Relaxed structures: P-62m CaAgP(0001) on P-3m1 CaZn2As2(0001)

2 cells of CaAgP(0001) on 6 of CaZn2As2(0001), with [11-20] along [1-100]; the film is strained by +2.2% and +2.2% in the plane and −1.5% along its normal. The learned potential PET-MAD placed the film on the substrate, for up to three pairs of terminations. DFT then relaxed up to 6 Å on each side of the interface, with the rest of the substrate held and the rest of the film rigid, and the same atoms of each slab alone.

The interface (36 Ag, 48 As, 60 Ca, 36 P and 48 Zn atoms), relaxed in r2SCAN+rVV10:
228
Lattice="0 7.1596 0 -12.4007 0 0 0 0 64.8" pbc="T T F"
Zn -10.334 1.195 6.696
Zn -6.2 1.195 6.696
Zn -2.067 1.195 6.696
Zn -8.267 4.774 6.696
Zn -4.133 4.774 6.696
Zn 0 4.774 6.696
As -8.27 2.387 7.069
As -4.136 2.387 7.069
As -0.003 2.387 7.069
As -10.337 5.967 7.069
As -6.203 5.967 7.069
As -2.07 5.967 7.069
Ca -12.398 0.005 9.009
Ca -8.265 0.005 9.009
Ca -4.131 0.005 9.009
Ca -10.332 3.585 9.009
Ca -6.198 3.585 9.009
Ca -2.064 3.585 9.009
As -10.334 1.193 10.81
As -6.2 1.193 10.81
As -2.067 1.193 10.81
As -8.267 4.773 10.81
As -4.134 4.773 10.81
As 0 4.773 10.81
Zn -8.267 2.386 11.577
Zn -4.134 2.386 11.577
Zn 0 2.386 11.577
Zn -10.334 5.966 11.577
Zn -6.2 5.966 11.577
Zn -2.067 5.966 11.577
Zn -10.334 1.193 13.391
Zn -6.2 1.193 13.391
Zn -2.067 1.193 13.391
Zn -8.267 4.773 13.391
Zn -4.134 4.773 13.391
Zn 0 4.773 13.391
As -8.267 2.386 14.164
As -4.134 2.386 14.164
As 0 2.386 14.164
As -10.334 5.966 14.164
As -6.2 5.966 14.164
As -2.067 5.966 14.164
Ca -8.267 0 15.966
Ca -4.134 0 15.966
Ca 0 0 15.966
Ca -10.334 3.58 15.966
Ca -6.2 3.58 15.966
Ca -2.067 3.58 15.966
As -10.334 1.193 17.768
As -6.2 1.193 17.768
As -2.067 1.193 17.768
As -8.267 4.773 17.768
As -4.134 4.773 17.768
As 0 4.773 17.768
Zn -8.267 2.386 18.54
Zn -4.134 2.386 18.54
Zn 0 2.386 18.54
Zn -10.334 5.966 18.54
Zn -6.2 5.966 18.54
Zn -2.067 5.966 18.54
Zn -10.334 1.193 20.354
Zn -6.2 1.193 20.354
Zn -2.067 1.193 20.354
Zn -8.267 4.773 20.354
Zn -4.134 4.773 20.354
Zn 0 4.773 20.354
As -8.267 2.386 21.126
As -4.134 2.386 21.126
As 0 2.386 21.126
As -10.334 5.966 21.126
As -6.2 5.966 21.126
As -2.067 5.966 21.126
Ca -8.267 0 22.928
Ca -4.134 0 22.928
Ca 0 0 22.928
Ca -10.334 3.58 22.928
Ca -6.2 3.58 22.928
Ca -2.067 3.58 22.928
As -10.334 1.193 24.73
As -6.2 1.193 24.73
As -2.067 1.193 24.73
As -8.267 4.773 24.73
As -4.134 4.773 24.73
As 0 4.773 24.73
Zn -8.267 2.386 25.503
Zn -4.134 2.386 25.503
Zn 0 2.386 25.503
Zn -10.334 5.966 25.503
Zn -6.2 5.966 25.503
Zn -2.067 5.966 25.503
Zn -10.334 1.193 27.317
Zn -6.2 1.193 27.317
Zn -2.067 1.193 27.317
Zn -8.267 4.773 27.317
Zn -4.134 4.773 27.317
Zn 0 4.773 27.317
As -8.272 2.391 28.085
As -4.129 2.391 28.085
As 0 2.365 28.084
As -10.346 5.964 28.072
As -6.2 5.981 28.077
As -2.054 5.964 28.072
Ca -6.201 3.648 29.826
Ca -8.322 7.145 29.841
Ca -4.079 7.145 29.841
Ca -10.403 3.595 29.867
Ca -1.997 3.596 29.866
Ca 0 7.1 29.965
As -6.2 1.259 31.683
As -8.397 4.856 31.722
As -4.002 4.856 31.721
As -10.354 1.087 31.803
As -2.047 1.089 31.799
Zn -8.41 2.489 31.93
Zn -3.991 2.489 31.926
As 0 4.696 31.851
Zn -6.199 5.919 32.234
Zn 0 2.309 32.289
Zn -10.527 5.369 33.181
Zn -1.874 5.357 33.187
Ca -8.441 0.195 33.881
Ca -3.953 0.196 33.88
Ca -6.198 3.291 33.92
P -6.197 5.937 34.565
P -10.426 5.94 35.5
P -1.97 5.939 35.501
Ag -10.813 1.437 35.648
Ag -1.581 1.438 35.649
Ag -12.398 4.179 35.604
P -8.313 2.364 35.699
P -4.081 2.364 35.699
Ag -8.134 4.884 35.676
Ag -4.262 4.884 35.678
Ag -6.197 0.848 35.946
P -12.398 2.351 37.508
Ca -12.398 6.597 37.624
Ca -8.718 0.256 37.714
Ca -3.676 0.256 37.713
Ca -6.197 3.162 37.748
Ca -9.91 3.806 37.718
Ca -2.484 3.806 37.719
P -6.197 6.019 37.851
Ag -6.196 0.62 39.746
Ag -10.843 1.498 39.746
Ag -1.553 1.496 39.745
P -8.265 2.397 39.746
P -4.13 2.396 39.746
Ag -12.396 4.2 39.746
Ag -7.754 5.076 39.745
Ag -4.643 5.078 39.746
P -10.33 5.976 39.746
P -2.064 5.976 39.746
Ca -8.759 0.292 41.801
Ca -3.637 0.289 41.8
P 0.001 2.4 41.801
Ca -6.194 3.029 41.801
Ca -9.837 3.869 41.8
Ca -2.559 3.872 41.801
P -6.2 5.98 41.801
Ca -12.395 6.609 41.801
Ag -6.196 0.62 43.856
Ag -10.843 1.498 43.857
Ag -1.553 1.496 43.856
P -8.265 2.397 43.857
P -4.13 2.396 43.856
Ag -12.396 4.2 43.856
Ag -7.754 5.076 43.856
Ag -4.643 5.078 43.857
P -10.33 5.976 43.856
P -2.064 5.976 43.857
Ca -8.759 0.292 45.912
Ca -3.637 0.289 45.911
P 0.001 2.4 45.911
Ca -6.194 3.029 45.912
Ca -9.837 3.869 45.911
Ca -2.559 3.872 45.912
P -6.2 5.98 45.911
Ca -12.395 6.609 45.912
Ag -6.196 0.62 47.967
Ag -10.843 1.498 47.967
Ag -1.553 1.496 47.966
P -8.265 2.397 47.967
P -4.13 2.396 47.967
Ag -12.396 4.2 47.967
Ag -7.754 5.076 47.966
Ag -4.643 5.078 47.967
P -10.33 5.976 47.967
P -2.064 5.976 47.967
Ca -8.759 0.292 50.022
Ca -3.637 0.289 50.021
P 0.001 2.4 50.022
Ca -6.194 3.029 50.023
Ca -9.837 3.869 50.021
Ca -2.559 3.872 50.022
P -6.2 5.98 50.022
Ca -12.395 6.609 50.023
Ag -6.196 0.62 52.077
Ag -10.843 1.498 52.078
Ag -1.553 1.496 52.077
P -8.265 2.397 52.078
P -4.13 2.396 52.077
Ag -12.396 4.2 52.077
Ag -7.754 5.076 52.077
Ag -4.643 5.078 52.078
P -10.33 5.976 52.077
P -2.064 5.976 52.078
Ca -8.753 0.319 54.149
Ca -3.643 0.322 54.15
P -12.399 2.36 54.092
Ca -6.199 3.069 54.093
Ca -9.892 3.837 54.077
Ca -2.505 3.836 54.075
Ca 0.001 6.59 54.115
P -6.197 6.058 54.301
Ag -7.842 5.01 55.947
Ag -4.553 5.009 55.945
Ag -6.196 0.882 56.097
Ag -10.774 1.462 56.124
Ag -1.621 1.46 56.124
P -8.272 2.422 56.133
P -4.122 2.425 56.132
Ag -12.395 4.185 56.137
P -10.325 5.954 56.232
P -2.071 5.952 56.229
Ca -9.881 3.704 57.961
Ca -2.516 3.702 57.964
Ca 0.001 6.796 57.955
P -12.398 2.46 58.238

The strained slab of P-62m CaAgP(0001) alone (36 Ag, 36 Ca and 36 P atoms), relaxed in r2SCAN+rVV10:
108
Lattice="0 7.1596 0 -12.4007 0 0 0 0 38.4" pbc="T T F"
P -6.157 6.05 6.915
Ca -8.674 0.131 7.149
Ca -3.642 0.132 7.148
Ca -6.159 3.232 7.134
P -8.224 2.379 8.864
P -4.091 2.38 8.863
Ag -6.157 0.619 8.978
Ag -12.358 4.437 9.028
Ag -7.787 5.045 8.987
Ag -4.523 5.042 8.983
P -10.293 6.012 8.968
P -2.022 6.012 8.967
Ag -10.719 1.444 9.164
Ag -1.595 1.446 9.163
P -12.357 2.472 10.839
Ca -9.813 3.905 10.947
Ca -2.501 3.906 10.948
Ca -8.663 0.262 11.017
Ca -3.651 0.262 11.016
Ca -6.157 3.028 10.978
P -6.157 5.944 11.02
Ca -12.357 6.653 10.999
Ag -6.154 0.625 13.034
Ag -10.802 1.503 13.035
Ag -1.512 1.501 13.034
P -8.223 2.402 13.035
P -4.088 2.401 13.034
Ag -12.355 4.205 13.034
Ag -7.712 5.081 13.034
Ag -4.601 5.083 13.035
P -10.289 5.981 13.034
P -2.023 5.981 13.035
Ca -8.718 0.297 15.09
Ca -3.596 0.294 15.089
P -12.359 2.405 15.09
Ca -6.153 3.034 15.09
Ca -9.796 3.874 15.089
Ca -2.518 3.877 15.09
P -6.159 5.985 15.09
Ca -12.354 6.614 15.09
Ag -6.154 0.625 17.145
Ag -10.802 1.503 17.145
Ag -1.512 1.501 17.144
P -8.223 2.402 17.146
P -4.088 2.401 17.145
Ag -12.355 4.205 17.145
Ag -7.712 5.081 17.144
Ag -4.601 5.083 17.145
P -10.289 5.981 17.145
P -2.023 5.981 17.146
Ca -8.718 0.297 19.2
Ca -3.596 0.294 19.199
P -12.359 2.405 19.2
Ca -6.153 3.034 19.201
Ca -9.796 3.874 19.199
Ca -2.518 3.877 19.2
P -6.159 5.985 19.2
Ca -12.354 6.614 19.201
Ag -6.154 0.625 21.255
Ag -10.802 1.503 21.256
Ag -1.512 1.501 21.255
P -8.223 2.402 21.256
P -4.088 2.401 21.255
Ag -12.355 4.205 21.255
Ag -7.712 5.081 21.255
Ag -4.601 5.083 21.256
P -10.289 5.981 21.255
P -2.023 5.981 21.256
Ca -8.718 0.297 23.311
Ca -3.596 0.294 23.31
P -12.359 2.405 23.311
Ca -6.153 3.034 23.311
Ca -9.796 3.874 23.31
Ca -2.518 3.877 23.311
P -6.159 5.985 23.311
Ca -12.354 6.614 23.311
Ag -6.154 0.625 25.366
Ag -10.802 1.503 25.366
Ag -1.512 1.501 25.365
P -8.223 2.402 25.366
P -4.088 2.401 25.366
Ag -12.355 4.205 25.366
Ag -7.712 5.081 25.365
Ag -4.601 5.083 25.366
P -10.289 5.981 25.366
P -2.023 5.981 25.366
Ca -8.712 0.324 27.438
Ca -3.602 0.327 27.438
P -12.358 2.365 27.381
Ca -6.158 3.074 27.382
Ca -9.851 3.842 27.365
Ca -2.463 3.841 27.364
Ca -12.359 6.595 27.404
P -6.156 6.063 27.59
Ag -7.801 5.015 29.235
Ag -4.512 5.014 29.234
Ag -6.155 0.887 29.386
Ag -10.733 1.467 29.413
Ag -1.579 1.465 29.412
P -8.231 2.427 29.421
P -4.081 2.43 29.421
Ag -12.354 4.19 29.425
P -10.284 5.959 29.521
P -2.03 5.957 29.518
Ca -9.839 3.709 31.249
Ca -12.359 6.801 31.244
Ca -2.475 3.707 31.252
P -12.356 2.465 31.527
